Relaxed point defects in Si5As3H (P-3m1)

Each is one defect in a periodic cell, named by the atoms that it adds and removes. Nearby atoms may have rearranged, and its site needn't be the most stable one. Unless it was free, the lattice is the bulk crystal's, which may come from another functional.

One Si vacancy (As18H6Si29, charge -2), relaxed in r2SCAN+rVV10:
53
Lattice="7.4435 0 -7.9583 -3.7217 6.4463 -7.9583 3.7217 6.4463 7.9583" pbc="T T T"
Si 3.759 6.473 -14.788
As 3.744 4.29 -10.226
As 5.593 7.542 -10.199
As 1.918 7.765 -9.867
Si 5.587 3.214 -9.155
Si 3.733 6.441 -9.152
Si 0.072 6.467 -9.21
Si 5.618 9.679 -9.114
Si 0.052 6.46 -6.887
Si 1.88 3.28 -6.823
Si 5.654 3.264 -6.813
Si 7.496 6.434 -6.828
Si 3.806 6.48 -6.84
Si 5.59 9.672 -6.791
Si 0.265 8.746 -6.48
As 3.544 8.718 -6.141
Si 3.762 2.198 -5.978
Si 7.497 8.611 -6.005
As 7.526 2.179 -5.777
As -1.8 5.429 -5.792
As 1.918 5.427 -5.798
As 5.625 11.85 -5.772
As 5.651 5.399 -5.739
H 0.638 8.953 -5.048
H 3.765 2.277 -4.488
H 7.553 8.574 -4.518
H -0.042 4.357 -3.513
H 3.753 10.654 -3.542
H 6.89 3.995 -3.001
As 1.891 1.078 -2.263
As 1.863 7.535 -2.292
As -0.01 10.757 -2.262
As 5.596 7.507 -2.233
As 9.314 7.5 -2.243
Si 3.751 10.732 -2.051
Si 0.015 4.318 -2.026
As 3.965 4.214 -1.901
Si 7.254 4.188 -1.565
Si 1.923 3.255 -1.244
Si 0.018 6.496 -1.207
Si 3.709 6.452 -1.193
Si 1.856 9.67 -1.219
Si 5.632 9.652 -1.205
Si 7.464 6.472 -1.145
Si 5.617 3.237 -0.055
Si 1.901 3.257 1.081
Si 3.783 6.489 1.119
Si 1.927 9.712 1.124
Si 7.442 6.463 1.178
As 5.596 5.161 1.823
As 1.921 5.392 2.167
As 3.77 8.639 2.197
Si 3.756 6.459 6.755

One Si vacancy (As18H6Si29, charge -4), relaxed in r2SCAN+rVV10:
53
Lattice="7.4435 0 -7.9583 -3.7217 6.4463 -7.9583 3.7217 6.4463 7.9583" pbc="T T T"
As 3.69 4.314 -10.189
As 1.877 7.522 -10.198
As 5.59 7.469 -10.189
Si 5.514 3.177 -9.112
Si 0.013 6.524 -9.094
Si 3.716 6.456 -9.128
Si 5.642 9.622 -9.122
Si 1.862 3.208 -6.791
Si 5.644 3.252 -6.803
Si 0.013 6.383 -6.779
Si 3.721 6.454 -6.795
Si 7.432 6.457 -6.793
Si 1.87 9.675 -6.795
Si 5.519 9.701 -6.805
As 7.452 2.011 -6.023
Si 3.761 2.116 -6.034
As -1.97 5.445 -6.02
Si -0.024 8.595 -6.017
Si 7.458 8.649 -6.029
As 5.695 11.893 -6.036
As 1.907 5.343 -5.728
As 5.587 5.406 -5.732
As 3.71 8.585 -5.727
H 3.713 2.099 -4.543
H 7.48 8.606 -4.538
H 0 8.665 -4.525
H 7.441 4.225 -3.443
H -0.037 4.284 -3.432
H 3.732 10.789 -3.425
As 3.736 4.303 -2.241
As 1.858 7.483 -2.236
As 5.535 7.546 -2.238
Si 7.469 4.296 -1.951
As -0.009 10.877 -1.95
As 1.747 0.995 -1.93
Si -0.013 4.239 -1.942
As 9.416 7.445 -1.948
Si 3.682 10.772 -1.935
Si 1.925 3.189 -1.163
Si 5.576 3.214 -1.173
Si 0.012 6.432 -1.176
Si 3.722 6.433 -1.172
Si 7.432 6.508 -1.189
Si 1.798 9.638 -1.167
Si 5.581 9.681 -1.175
Si 0.001 0 -0.003
Si 7.431 6.365 1.126
Si 1.931 9.713 1.142
Si 1.803 3.267 1.153
Si 3.73 6.435 1.161
As 1.856 5.421 2.219
As 5.567 5.367 2.231
As 3.752 8.577 2.224

One Si vacancy (As18H6Si29, charge -1, atomic moments summing to 0.4 μB), relaxed in r2SCAN+rVV10:
53
Lattice="7.4435 0 -7.9583 -3.7217 6.4463 -7.9583 3.7217 6.4463 7.9583" pbc="T T T"
Si 3.762 6.475 -14.788
As 3.74 4.29 -10.238
As 5.601 7.536 -10.213
As 1.925 7.775 -9.867
Si 5.589 3.209 -9.163
Si 3.745 6.436 -9.166
Si 0.068 6.471 -9.204
Si 5.624 9.665 -9.121
Si 0.062 6.446 -6.883
Si 1.882 3.275 -6.824
Si 5.661 3.255 -6.82
Si 7.493 6.44 -6.828
Si 3.804 6.47 -6.844
Si 5.588 9.684 -6.798
Si 0.245 8.734 -6.451
As 3.536 8.715 -6.139
Si 3.765 2.192 -5.978
Si 7.49 8.617 -6.002
As 7.524 2.174 -5.763
As -1.803 5.433 -5.777
As 1.926 5.418 -5.791
As 5.621 11.852 -5.77
As 5.652 5.4 -5.746
H 0.684 8.974 -5.049
H 3.773 2.27 -4.488
H 7.537 8.58 -4.515
H -0.024 4.349 -3.52
H 3.745 10.662 -3.546
H 6.835 3.964 -2.99
As 1.894 1.078 -2.263
As 1.863 7.532 -2.288
As 9.318 7.498 -2.256
As -0.008 10.758 -2.273
As 5.59 7.515 -2.241
Si 3.75 10.739 -2.055
Si 0.024 4.313 -2.033
As 3.977 4.217 -1.901
Si 7.27 4.199 -1.584
Si 1.925 3.247 -1.237
Si 0.021 6.491 -1.208
Si 3.712 6.461 -1.191
Si 1.853 9.676 -1.215
Si 5.632 9.658 -1.207
Si 7.454 6.486 -1.15
Si 5.617 3.239 -0.047
Si 1.891 3.269 1.086
Si 3.77 6.495 1.132
Si 1.925 9.722 1.129
Si 7.446 6.46 1.172
As 5.589 5.154 1.829
As 1.913 5.397 2.179
As 3.773 8.64 2.205
Si 3.753 6.455 6.753

One Si vacancy (As18H6Si29, charge -3, atomic moments summing to 0.4 μB), loosely relaxed in r2SCAN+rVV10:
53
Lattice="7.4435 0 -7.9583 -3.7217 6.4463 -7.9583 3.7217 6.4463 7.9583" pbc="T T T"
As 3.694 4.303 -10.203
As 1.865 7.519 -10.199
As 5.581 7.486 -10.206
Si 5.518 3.192 -9.112
Si 3.719 6.447 -9.132
Si 0.011 6.509 -9.093
Si 5.633 9.627 -9.126
Si 1.856 3.219 -6.793
Si 5.635 3.254 -6.799
Si 0.007 6.394 -6.777
Si 3.722 6.449 -6.794
Si 7.447 6.444 -6.794
Si 1.872 9.679 -6.794
Si 5.533 9.693 -6.809
As 7.451 1.953 -6.086
As -2.028 5.468 -6.086
As 5.755 11.926 -6.117
Si 3.752 2.126 -6.023
Si -0.018 8.6 -6
Si 7.46 8.632 -6.019
As 1.892 5.353 -5.721
As 5.594 5.401 -5.728
As 3.715 8.595 -5.729
H 3.709 2.099 -4.53
H 7.48 8.599 -4.526
H 0.002 8.662 -4.508
H 7.44 4.229 -3.46
H -0.037 4.29 -3.443
H 3.737 10.79 -3.438
As 3.73 4.293 -2.239
As 1.851 7.488 -2.24
As 5.552 7.536 -2.246
Si -0.016 4.257 -1.95
Si 7.461 4.289 -1.968
As 1.688 0.962 -1.854
As 9.472 7.42 -1.878
Si 3.693 10.763 -1.946
As -0.007 10.936 -1.884
Si 1.911 3.195 -1.161
Si 5.571 3.209 -1.173
Si -0.003 6.445 -1.176
Si 3.722 6.439 -1.174
Si 7.436 6.494 -1.191
Si 1.809 9.636 -1.17
Si 5.588 9.67 -1.175
Si 0.002 0 -0.004
Si 7.432 6.38 1.126
Si 1.927 9.698 1.143
Si 1.811 3.262 1.155
Si 3.724 6.441 1.164
As 1.862 5.403 2.237
As 5.579 5.37 2.232
As 3.749 8.585 2.235

One As vacancy (As17H6Si30, charge +1), loosely relaxed in r2SCAN+rVV10:
53
Lattice="7.4435 0 -7.9583 -3.7217 6.4463 -7.9583 3.7217 6.4463 7.9583" pbc="T T T"
Si 3.684 6.445 -14.746
As 3.757 4.182 -10.3
As 5.667 7.514 -10.324
As 1.93 7.481 -9.374
Si 5.67 3.212 -9.217
Si 4.049 6.244 -9.207
Si 5.622 9.634 -9.176
Si -0.128 6.383 -8.954
Si 3.065 6.831 -7.226
Si 5.868 3.628 -6.899
Si 7.257 6.013 -6.934
Si 1.872 3.256 -6.816
Si 5.545 9.644 -6.84
Si -0.146 6.353 -6.621
Si 1.866 9.856 -6.622
Si 7.307 8.286 -6.086
Si 3.922 2.445 -6.038
Si 0.006 8.603 -5.923
As 7.44 2.185 -5.761
As 1.85 5.405 -5.787
As 3.692 8.599 -5.784
As 5.568 11.8 -5.755
As -2.021 5.259 -5.638
H 7.303 8.261 -4.596
H 3.959 2.453 -4.544
H -0.054 8.656 -4.437
H 0.221 4.155 -3.649
H 7.306 4.373 -3.434
H 3.671 10.802 -3.424
As 1.904 1.043 -2.23
Si 0.09 4.233 -2.17
As 3.757 4.284 -2.215
As 1.901 7.499 -2.217
As 5.607 7.486 -2.231
As 9.339 7.485 -2.218
As 0.026 10.726 -2.237
Si 7.455 4.324 -1.947
Si 3.723 10.711 -1.936
Si 0.037 6.374 -1.293
Si 1.92 3.187 -1.171
Si 3.754 6.438 -1.155
Si 5.635 9.629 -1.19
Si 7.478 6.505 -1.115
Si 1.829 9.621 -1.136
Si 5.574 3.38 -0.994
Si 1.867 3.2 1.166
Si 3.699 6.465 1.173
Si 7.499 6.594 1.219
Si 1.789 9.554 1.192
As 1.798 5.342 2.177
As 3.73 8.602 2.213
As 5.578 5.581 2.344
Si 3.754 6.424 6.796

One As vacancy (As17H6Si30, charge -1), loosely relaxed in r2SCAN+rVV10:
53
Lattice="7.4435 0 -7.9583 -3.7217 6.4463 -7.9583 3.7217 6.4463 7.9583" pbc="T T T"
Si 3.778 6.434 -14.752
As 5.555 7.536 -10.311
As 3.729 4.3 -10.173
As 1.832 7.52 -10.198
Si 3.735 6.495 -9.165
Si 5.598 9.647 -9.166
Si 5.599 3.219 -9.131
Si 0.005 6.46 -9.104
Si 1.912 3.27 -6.772
Si 5.874 3.519 -6.801
Si 6.698 6.028 -6.805
Si 0.094 6.39 -6.769
Si 4.069 6.532 -6.848
Si 1.913 9.727 -6.797
Si 5.572 9.691 -6.819
Si 7.3 8.316 -6.053
Si 3.914 2.362 -6.001
Si 0.047 8.602 -5.996
As 2.085 5.429 -5.791
As 3.747 8.647 -5.756
As 5.636 11.819 -5.753
As 7.519 2.126 -5.747
As -1.829 5.288 -5.741
H 7.297 8.413 -4.561
H 3.882 2.349 -4.511
H 0.046 8.624 -4.507
H 0.09 4.27 -3.54
H 7.386 4.428 -3.45
H 3.691 10.693 -3.412
As 1.872 1.055 -2.229
As 3.718 4.315 -2.215
As 5.556 7.511 -2.18
As 9.293 7.511 -2.205
As 0.007 10.739 -2.222
Si 0.009 4.274 -2.054
As 1.75 7.456 -2.082
Si 7.429 4.327 -1.959
Si 3.706 10.71 -1.921
Si 1.887 3.204 -1.176
Si 5.557 3.215 -1.168
Si -0.176 6.398 -1.128
Si 3.692 6.442 -1.112
Si 7.442 6.498 -1.106
Si 1.808 9.627 -1.114
Si 5.627 9.662 -1.144
Si 1.88 3.231 1.161
Si 3.636 6.422 1.204
Si 7.506 6.552 1.227
Si 1.814 9.532 1.207
As 1.644 5.376 2.105
As 5.579 5.429 2.232
As 3.75 8.584 2.228
Si 3.734 6.444 6.795

One As vacancy (As17H6Si30, charge -3), relaxed in r2SCAN+rVV10:
53
Lattice="7.4435 0 -7.9583 -3.7217 6.4463 -7.9583 3.7217 6.4463 7.9583" pbc="T T T"
Si 3.742 6.493 -14.754
As 3.715 4.298 -10.229
As 1.887 7.498 -10.17
As 5.586 7.482 -10.187
Si 0 6.474 -9.142
Si 5.597 9.632 -9.141
Si 5.505 3.23 -9.031
Si 3.755 6.413 -9.049
Si 1.877 3.239 -6.818
Si 4.212 6.147 -6.753
Si 0.069 6.414 -6.817
Si 1.938 9.659 -6.79
Si 5.575 9.651 -6.802
Si 5.558 3.722 -6.736
Si 6.958 6.189 -6.57
Si 3.846 2.248 -6.066
Si 7.432 8.471 -6.029
Si 0.025 8.593 -6.013
As 2.002 5.394 -5.852
As 7.367 2.224 -5.839
As -1.811 5.389 -5.786
As 3.766 8.488 -5.843
As 5.603 11.821 -5.795
H 3.738 2.151 -4.576
H 0.04 8.563 -4.522
H 7.44 8.677 -4.544
H 7.387 4.302 -3.484
H 3.693 10.719 -3.469
H -0.02 4.377 -3.392
As 1.847 1.08 -2.228
As 3.707 4.297 -2.225
As 5.56 7.504 -2.247
As 9.311 7.544 -2.217
As -0.007 10.734 -2.231
As 1.771 7.454 -2.1
Si 7.426 4.283 -1.989
Si 3.707 10.725 -1.978
Si -0.053 4.321 -1.901
Si 5.549 3.199 -1.159
Si 7.45 6.469 -1.193
Si 5.619 9.659 -1.197
Si 1.863 3.223 -1.147
Si 3.72 6.443 -1.142
Si 1.828 9.643 -1.149
Si -0.098 6.458 -0.943
Si 7.49 6.483 1.136
Si 1.841 3.247 1.19
Si 3.71 6.418 1.177
Si 1.848 9.654 1.175
As 1.812 5.407 2.153
As 5.642 5.398 2.167
As 3.749 8.603 2.167
Si 3.72 6.441 6.796

One As vacancy (As17H6Si30, charge -2, atomic moments summing to 0.4 μB), loosely relaxed in r2SCAN+rVV10:
53
Lattice="7.4435 0 -7.9583 -3.7217 6.4463 -7.9583 3.7217 6.4463 7.9583" pbc="T T T"
Si 3.778 6.462 -14.762
As 5.582 7.509 -10.259
As 3.722 4.293 -10.197
As 1.829 7.517 -10.223
Si 3.724 6.48 -9.163
Si 5.6 9.64 -9.159
Si 5.572 3.197 -9.122
Si -0.003 6.462 -9.127
Si 4.063 6.453 -6.855
Si 1.905 3.259 -6.797
Si 5.776 3.54 -6.809
Si 0.092 6.415 -6.796
Si 1.929 9.709 -6.816
Si 5.604 9.676 -6.816
Si 6.663 6.045 -6.65
Si 3.895 2.311 -6.047
Si 7.354 8.347 -6.034
Si 0.053 8.607 -6.008
As 7.48 2.167 -5.783
As -1.812 5.349 -5.761
As 2.063 5.42 -5.82
As 3.761 8.606 -5.8
As 5.638 11.825 -5.777
H 3.843 2.281 -4.555
H 7.335 8.523 -4.547
H 0.084 8.599 -4.518
H 0.08 4.37 -3.469
H 7.402 4.379 -3.477
H 3.66 10.684 -3.424
As 1.861 1.069 -2.234
As 3.704 4.319 -2.213
As 5.546 7.506 -2.204
As 9.3 7.499 -2.246
As 0.012 10.728 -2.222
Si -0.01 4.298 -1.983
Si 7.43 4.306 -1.984
As 1.726 7.433 -2.017
Si 3.693 10.704 -1.934
Si 1.879 3.209 -1.152
Si 5.55 3.209 -1.186
Si 7.444 6.482 -1.152
Si 5.62 9.658 -1.169
Si 3.704 6.442 -1.09
Si 1.81 9.626 -1.092
Si -0.186 6.396 -0.979
Si 1.883 3.265 1.185
Si 3.681 6.414 1.227
Si 7.517 6.515 1.181
Si 1.813 9.578 1.229
As 1.715 5.417 2.116
As 5.639 5.407 2.203
As 3.763 8.602 2.215
Si 3.728 6.439 6.784

One interstitial Si atom (As18H6Si31, charge -2), relaxed in r2SCAN+rVV10:
55
Lattice="7.4435 0 -7.9583 -3.7217 6.4463 -7.9583 3.7217 6.4463 7.9583" pbc="T T T"
Si 3.678 6.41 -14.68
As 1.803 7.422 -10.221
As 3.638 4.25 -10.142
As 5.542 7.495 -10.125
Si 5.543 3.186 -9.184
Si 3.672 6.413 -9.102
Si 5.567 9.657 -9.108
Si 0.042 6.413 -8.975
Si 5.53 3.189 -6.873
Si 3.685 6.432 -6.769
Si 7.427 6.404 -6.771
Si 1.85 9.704 -6.848
Si 5.538 9.676 -6.769
Si 0.031 6.397 -6.652
Si 1.879 3.224 -6.576
Si 7.436 8.595 -5.996
Si 0.014 8.614 -5.944
As 7.385 2.157 -5.752
As 5.566 5.335 -5.79
As 3.68 8.595 -5.77
Si 3.762 2.164 -5.662
As -1.886 5.333 -5.712
As 1.903 5.393 -5.564
As 5.583 11.765 -5.615
H 4.552 2.615 -4.471
H 7.438 8.587 -4.504
H 0.088 8.67 -4.455
As 2.044 1.195 -3.999
H 0.128 4.313 -3.46
H 7.425 4.425 -3.385
H 3.807 10.723 -3.344
As -0.078 10.744 -2.268
As 3.66 4.31 -2.166
As 9.233 7.443 -2.175
As 1.859 7.482 -2.169
Si -0.004 4.272 -1.977
As 5.559 7.499 -2.032
Si 7.372 4.293 -1.9
Si 3.701 10.697 -1.858
Si 1.859 1.06 -1.751
Si 5.497 3.125 -1.191
Si 1.754 9.651 -1.168
Si -0.017 6.442 -1.145
Si 1.863 3.261 -1.03
Si 3.702 6.424 -1.006
Si 7.416 6.444 -0.983
Si 5.583 9.637 -0.976
Si 1.879 9.658 1.135
Si 1.818 3.277 1.287
Si 3.706 6.445 1.324
Si 7.444 6.453 1.371
As 1.808 5.404 2.363
As 5.582 5.381 2.417
As 3.72 8.605 2.406
Si 3.649 6.395 6.866

One interstitial Si atom (As18H6Si31, charge -4), loosely relaxed in r2SCAN+rVV10:
55
Lattice="7.4435 0 -7.9583 -3.7217 6.4463 -7.9583 3.7217 6.4463 7.9583" pbc="T T T"
As 3.68 4.395 -10.219
As 1.801 7.585 -10.052
As 5.609 7.594 -10.138
Si 5.594 3.269 -9.337
Si 3.723 6.528 -9.124
Si 5.668 9.763 -9.117
Si -0.215 6.489 -9.02
Si -2.385 6.163 -7.637
Si 5.595 3.245 -6.992
Si 3.799 6.411 -6.816
Si 7.546 6.435 -6.773
Si 5.528 9.705 -6.763
Si 1.889 3.185 -6.745
Si 1.832 9.68 -6.737
Si 0.242 6.274 -6.629
Si 3.803 2.138 -5.997
Si -0.024 8.487 -5.996
Si 7.437 8.636 -5.959
As 7.172 1.901 -5.934
As 5.652 5.349 -5.848
As 3.726 8.546 -5.76
As 2.104 5.269 -5.637
As 5.464 11.692 -5.481
As -1.572 5.384 -5.448
H 3.977 2.429 -4.547
H 7.262 8.602 -4.481
H -0.179 8.65 -4.523
H 0.159 4.509 -3.471
H 3.715 10.679 -3.368
H 7.447 4.543 -3.344
As 2.048 1.126 -2.8
As 9.23 7.681 -2.623
As 0.003 10.754 -2.397
As 3.752 4.378 -2.126
Si 0.096 4.376 -1.988
As 5.768 7.478 -2.011
As 1.938 7.706 -2.045
Si 7.495 4.432 -1.855
Si 3.753 10.783 -1.882
Si 1.916 3.062 -1.35
Si 5.605 3.3 -1.102
Si 0.072 6.556 -1.126
Si 5.649 9.671 -1.122
Si 3.788 6.53 -1.033
Si 1.796 9.949 -0.989
Si 7.861 6.548 -0.914
Si 1.718 2.069 0.747
Si 10.228 6.439 0.659
Si 3.632 6.371 1.273
Si 7.395 6.322 1.394
Si 1.937 9.778 1.352
As 1.835 5.099 1.964
As 3.75 8.561 2.267
As 5.471 5.321 2.358
Si 3.805 6.664 6.218

One interstitial Si atom (As18H6Si31, charge +1, atomic moments summing to 0.4 μB), relaxed in r2SCAN+rVV10:
55
Lattice="7.4435 0 -7.9583 -3.7217 6.4463 -7.9583 3.7217 6.4463 7.9583" pbc="T T T"
Si 3.761 6.422 -14.964
Si 3.72 6.439 -11.937
As 3.708 4.378 -10.086
As 1.896 7.538 -10.107
As 5.508 7.487 -10.068
Si 5.58 3.197 -9.134
Si -0.018 6.484 -9.124
Si 5.594 9.698 -9.135
Si 3.685 6.475 -8.918
Si 1.833 3.251 -6.785
Si 5.59 3.251 -6.795
Si 0.02 6.41 -6.8
Si 7.445 6.404 -6.792
Si 5.573 9.642 -6.791
Si 1.897 9.7 -6.728
Si 3.709 6.458 -6.605
Si 3.723 2.172 -5.976
Si 0.016 8.579 -5.961
Si 7.473 8.585 -6.003
As 5.658 11.852 -5.859
As 7.46 2.073 -5.838
As -1.895 5.355 -5.818
As 1.827 5.355 -5.655
As 5.624 5.361 -5.675
As 3.749 8.649 -5.64
H 3.748 2.178 -4.487
H -0.041 8.571 -4.47
H 7.464 8.617 -4.512
H -0.023 4.272 -3.484
H 7.427 4.276 -3.456
H 3.763 10.776 -3.497
As 1.898 1.092 -2.312
As 1.854 7.484 -2.272
As 9.266 7.533 -2.293
As -0.026 10.693 -2.325
As 3.73 4.297 -2.217
As 5.576 7.533 -2.232
Si 0.001 4.277 -1.995
Si 7.416 4.308 -1.966
Si 3.707 10.763 -2.006
Si 1.891 3.198 -1.185
Si 0.019 6.443 -1.177
Si 3.719 6.45 -1.171
Si 7.444 6.49 -1.177
Si 1.827 9.64 -1.24
Si 5.57 9.664 -1.168
Si 5.551 3.249 -1.1
Si 1.894 9.646 1.089
Si 1.875 3.23 1.156
Si 3.725 6.445 1.16
Si 7.425 6.451 1.166
As 1.87 5.361 2.221
As 3.715 8.597 2.205
As 5.59 5.41 2.261
Si 3.737 6.438 6.599

One interstitial Si atom (As18H6Si31, charge -1, atomic moments summing to 0.4 μB), loosely relaxed in r2SCAN+rVV10:
55
Lattice="7.4435 0 -7.9583 -3.7217 6.4463 -7.9583 3.7217 6.4463 7.9583" pbc="T T T"
Si 3.66 6.42 -14.655
As 3.681 4.277 -10.165
As 1.847 7.464 -10.187
As 5.567 7.514 -10.115
Si 5.564 3.201 -9.173
Si 3.708 6.425 -9.094
Si 5.595 9.667 -9.089
Si 0.068 6.429 -9
Si 5.517 3.182 -6.857
Si 3.701 6.42 -6.762
Si 7.421 6.397 -6.754
Si 1.861 9.624 -6.812
Si 5.531 9.676 -6.751
Si 0.012 6.388 -6.674
Si 1.871 3.231 -6.625
Si 7.413 8.58 -5.954
Si -0.017 8.593 -5.934
As 5.565 5.321 -5.763
Si 3.716 2.14 -5.685
As 7.375 2.163 -5.731
As -1.895 5.357 -5.681
As 3.697 8.569 -5.73
As 1.889 5.388 -5.594
As 5.564 11.769 -5.602
H 7.409 8.572 -4.463
H 4.437 2.564 -4.447
H 0.029 8.63 -4.445
As 1.896 1.085 -4.017
H 0.121 4.326 -3.455
H 7.425 4.411 -3.374
H 3.781 10.693 -3.344
As 3.699 4.323 -2.165
As 1.87 7.51 -2.161
As 9.276 7.471 -2.196
As -0.041 10.755 -2.226
As 5.585 7.516 -2.068
Si 0.01 4.299 -1.969
Si 7.412 4.313 -1.887
Si 3.727 10.704 -1.854
Si 1.866 1.071 -1.735
Si 5.533 3.165 -1.165
Si 0.001 6.464 -1.13
Si 1.789 9.663 -1.132
Si 1.885 3.286 -1.049
Si 3.72 6.448 -1.046
Si 7.453 6.48 -1.02
Si 5.63 9.652 -1.018
Si 1.822 9.694 1.178
Si 1.802 3.263 1.271
Si 3.688 6.431 1.286
Si 7.45 6.443 1.327
As 5.574 5.319 2.294
As 3.682 8.614 2.308
As 1.814 5.387 2.354
Si 3.657 6.408 6.894

One interstitial Si atom (As18H6Si31, charge -3, atomic moments summing to 0.4 μB), loosely relaxed in r2SCAN+rVV10:
55
Lattice="7.4435 0 -7.9583 -3.7217 6.4463 -7.9583 3.7217 6.4463 7.9583" pbc="T T T"
As 3.768 4.288 -10.08
As 1.799 7.486 -10.121
As 5.563 7.533 -10.14
Si 5.659 9.717 -9.159
Si 5.636 3.135 -9.07
Si -0.237 6.526 -9.096
Si 3.702 6.464 -9.07
Si -2.562 6.687 -7.641
Si 0.236 6.242 -6.772
Si 7.522 6.385 -6.808
Si 3.8 6.451 -6.758
Si 1.867 9.663 -6.795
Si 5.625 9.742 -6.803
Si 6.501 0.628 -6.713
Si 5.708 3.099 -6.721
Si 1.895 3.226 -6.69
Si 0.04 8.444 -6.066
Si 7.498 8.588 -6.04
Si 3.786 2.157 -5.885
As -1.745 5.355 -5.817
As 5.644 5.381 -5.811
As 3.783 8.634 -5.783
As 2.056 5.319 -5.584
As 5.539 11.711 -5.453
As 7.455 2.368 -5.308
H -0.072 8.542 -4.585
H 7.486 8.615 -4.551
H 3.854 2.388 -4.422
H -0.146 4.362 -3.484
H 7.45 4.571 -3.376
H 3.804 10.729 -3.412
As 1.958 1.171 -2.893
As 0.021 10.599 -2.494
As 9.272 7.501 -2.309
As 3.77 4.326 -2.228
As 1.913 7.477 -2.245
As 5.683 7.54 -2.082
Si 0.001 4.291 -2
Si 7.459 4.372 -1.902
Si 3.732 10.785 -1.926
Si 1.898 3.087 -1.391
Si 5.586 3.207 -1.168
Si 0.025 6.467 -1.167
Si 1.844 9.639 -1.244
Si 3.775 6.451 -1.121
Si 5.624 9.703 -1.064
Si 7.559 6.506 -0.961
Si 1.717 2.553 0.915
Si 1.919 9.686 1.097
Si 3.67 6.389 1.189
Si 7.488 6.38 1.401
As 1.883 5.132 1.972
As 3.705 8.587 2.206
As 5.507 5.324 2.254
Si 3.944 6.435 6.188

One interstitial Si atom (As18H6Si31, charge -5, atomic moments summing to 0.4 μB), loosely relaxed in r2SCAN+rVV10:
55
Lattice="7.4435 0 -7.9583 -3.7217 6.4463 -7.9583 3.7217 6.4463 7.9583" pbc="T T T"
As 3.658 4.409 -10.195
As 1.825 7.624 -10.066
As 5.58 7.58 -10.097
Si 5.574 3.26 -9.345
Si -0.214 6.541 -9.051
Si 3.681 6.528 -9.076
Si 5.653 9.764 -9.115
Si -2.364 6.158 -7.694
Si 5.577 3.223 -6.999
Si 3.797 6.394 -6.759
Si 7.557 6.425 -6.772
Si 5.534 9.701 -6.767
Si 1.896 3.214 -6.701
Si 0.343 6.167 -6.684
Si 1.827 9.66 -6.719
As 7.187 1.904 -5.97
Si 3.798 2.114 -5.983
Si -0.002 8.385 -6.048
Si 7.436 8.626 -5.962
As 5.672 5.325 -5.846
As 3.738 8.55 -5.738
As 2.164 5.25 -5.497
As -1.548 5.39 -5.509
As 5.497 11.707 -5.515
H -0.186 8.553 -4.578
H 4.018 2.408 -4.541
H 7.253 8.598 -4.486
H 0.106 4.522 -3.465
H 3.711 10.677 -3.383
H 7.453 4.579 -3.315
As 1.984 1.158 -2.905
As 9.189 7.701 -2.674
As -0.024 10.748 -2.423
As 3.763 4.392 -2.119
Si 0.079 4.38 -1.982
As 5.773 7.507 -1.95
As 1.944 7.727 -2.028
Si 3.746 10.828 -1.9
Si 7.495 4.475 -1.824
Si 1.91 3.047 -1.402
Si 5.618 3.323 -1.082
Si 0.074 6.562 -1.122
Si 5.62 9.714 -1.085
Si 3.788 6.543 -1.004
Si 1.783 10.003 -0.996
Si 7.894 6.586 -0.872
Si 10.239 6.457 0.611
Si 1.739 2.036 0.693
Si 3.639 6.369 1.306
Si 1.934 9.764 1.342
Si 7.367 6.293 1.418
As 1.841 5.1 1.991
As 3.748 8.571 2.289
As 5.453 5.287 2.41
Si 3.776 6.68 6.156

One interstitial As atom (As19H6Si30, charge +1), relaxed in r2SCAN+rVV10:
55
Lattice="7.4435 0 -7.9583 -3.7217 6.4463 -7.9583 3.7217 6.4463 7.9583" pbc="T T T"
Si 3.716 6.492 -14.77
As 3.751 4.342 -10.262
As 1.854 7.576 -10.271
As 5.581 7.563 -10.201
Si -0.016 6.534 -9.257
Si 3.702 6.491 -9.2
Si 5.614 9.723 -9.19
Si 5.551 3.253 -9.132
Si 1.838 3.172 -6.999
Si -0.005 6.467 -6.932
Si 3.746 6.484 -6.883
Si 1.909 9.738 -6.885
Si 5.599 9.754 -6.871
Si 5.601 3.275 -6.797
Si 7.409 6.45 -6.653
Si 3.704 2.176 -6.058
As 1.883 5.311 -5.996
Si 7.446 8.672 -5.969
Si 0.125 8.606 -5.935
As 3.772 8.657 -5.854
As 5.576 11.868 -5.782
As 7.413 2.167 -5.697
As 5.511 5.389 -5.698
As -1.831 5.478 -5.746
H 3.57 2.207 -4.575
H 7.393 8.775 -4.484
As 1.335 7.395 -4.22
H 0.128 6.522 -3.882
H 7.474 4.335 -3.553
H 3.57 10.72 -3.565
H 0.166 4.319 -3.359
As 5.563 7.502 -2.37
As 9.3 7.584 -2.269
As -0.004 10.827 -2.29
As 1.816 1.179 -2.244
As 3.647 4.318 -2.24
Si 7.447 4.343 -2.065
Si 3.711 10.789 -2.085
Si 0.043 4.314 -1.87
As 1.762 7.641 -1.775
Si 5.56 3.269 -1.255
Si 5.604 9.662 -1.349
Si 3.785 6.452 -1.182
Si 7.441 6.515 -1.247
Si 1.817 9.897 -1.099
Si 1.923 3.228 -1.018
Si -0.141 6.47 -1.014
Si 7.442 6.454 1.092
Si 3.71 6.492 1.154
Si 1.894 9.767 1.216
Si 1.871 3.242 1.339
As 5.597 5.417 2.162
As 3.77 8.655 2.166
As 1.893 5.436 2.28
Si 3.708 6.516 6.768
